Relaxed structures: BaZr0.5Ti0.5O3/PbHfO3 on BaZrO3(001)

Each layer is strained to the substrate's lattice, and an alloy is one ordered cell. In a superlattice, the layers' middles were held while the interfaces relaxed.

A superlattice of the two layers (Ba11Hf13O72Pb13Ti5Zr6), relaxed in r2SCAN:
120
Lattice="5.947 0 0 0 5.947 0 -0.0007 0 48.4204" pbc="T T T"
O 4.452 1.484 0.159
O 4.487 4.427 0.174
O 2.796 3.017 2.014
Ba 0.025 2.992 2.061
O 0.1 5.923 2.095
Ba 3.017 5.922 2.058
O 4.457 1.476 3.996
O 4.458 4.469 4.021
Ti 0.137 5.944 4.044
O 1.417 1.42 4.093
Zr 3.053 2.968 4.056
O 1.413 4.526 4.109
O 5.892 0.008 5.991
Ba 0.022 2.972 6.072
O 2.96 2.97 6.137
Ba 3.02 5.945 6.068
Zr 0 0 8.063
O 1.524 1.524 8.063
O 4.423 1.524 8.063
Ti 2.973 2.974 8.063
O 1.524 4.423 8.063
O 4.423 4.423 8.063
O 2.973 2.973 10.009
O 0 0 10.148
Ba 2.973 0 10.078
Ba 0 2.973 10.078
Ti 0 0 12.094
O 1.449 1.449 12.094
O 4.497 1.449 12.094
Zr 2.973 2.974 12.094
O 1.449 4.498 12.094
O 4.497 4.498 12.094
O -0.001 0 14.04
Ba 2.973 0 14.11
Ba -0.001 2.974 14.11
O 2.973 2.974 14.179
Zr 5.929 0.078 16.121
O 1.502 1.495 16.113
O 4.449 1.482 16.129
Ti 2.956 3.084 16.119
O 1.552 4.387 16.113
O 4.408 4.395 16.129
Ba 2.908 0.073 18.132
O 2.978 2.948 18.056
Ba 5.932 3.003 18.111
O 0.076 5.922 18.203
Ti 5.763 0.017 20.131
O 4.579 1.439 20.052
Zr 2.914 3.047 20.14
O 4.548 4.511 20.085
O 1.531 1.466 20.204
O 1.49 4.464 20.176
O 0.064 0.035 22.087
Pb 2.543 0.206 22.07
Ba 5.888 2.985 22.137
O 3.151 2.852 22.161
O 1.615 1.394 24.003
O 1.46 4.441 24.039
Hf 2.934 3.074 24.189
Hf 5.889 5.923 24.185
O 4.478 4.462 24.297
O 4.584 1.577 24.374
Pb 2.787 0.319 26.112
O 0.37 0.181 26.199
O 2.747 2.752 26.217
Pb 5.741 2.762 26.223
O 4.578 1.568 27.957
O 4.474 4.45 27.991
Hf 5.887 5.875 28.226
Hf 2.969 3.038 28.263
O 1.57 1.438 28.52
O 1.5 4.469 28.48
Pb 2.765 0.088 30.233
O 5.612 0.178 30.237
Pb 0.011 2.744 30.189
O 3.399 2.856 30.253
O 1.485 1.488 31.929
O 1.487 4.461 31.929
Hf -0.001 0 32.268
Hf 2.973 2.974 32.268
O 4.459 1.486 32.606
O 4.46 4.459 32.606
Pb 3.1 0.005 34.287
O 2.563 2.97 34.287
Pb 5.819 2.979 34.287
O 0.409 5.944 34.287
O 4.459 1.486 35.968
O 4.46 4.459 35.968
Hf -0.001 0 36.306
Hf 2.973 2.974 36.306
O 1.485 1.488 36.644
O 1.487 4.461 36.644
O 5.537 0.003 38.325
Pb 0.127 2.968 38.325
O 3.382 2.977 38.325
Pb 2.845 5.942 38.325
O 1.486 1.489 40.034
O 1.495 4.469 39.978
Hf 5.922 0.045 40.322
Hf 2.991 2.927 40.318
O 4.462 1.491 40.628
O 4.466 4.457 40.65
O 2.596 3.193 42.345
O 0.393 5.738 42.345
Pb 5.855 3.23 42.358
Pb 3.01 5.673 42.364
O 4.478 4.451 44.041
O 4.461 1.492 44.127
Hf 0 0.096 44.341
Hf 2.949 2.878 44.344
O 1.489 1.482 44.576
O 1.508 4.476 44.678
O 3.328 3.189 46.352
Pb 5.934 3.293 46.39
Pb 2.893 5.651 46.377
O 5.62 5.728 46.359
O 1.514 4.47 48.192
O 1.492 1.49 48.315
Zr 5.919 0.05 48.411
Hf 3.002 2.926 48.381
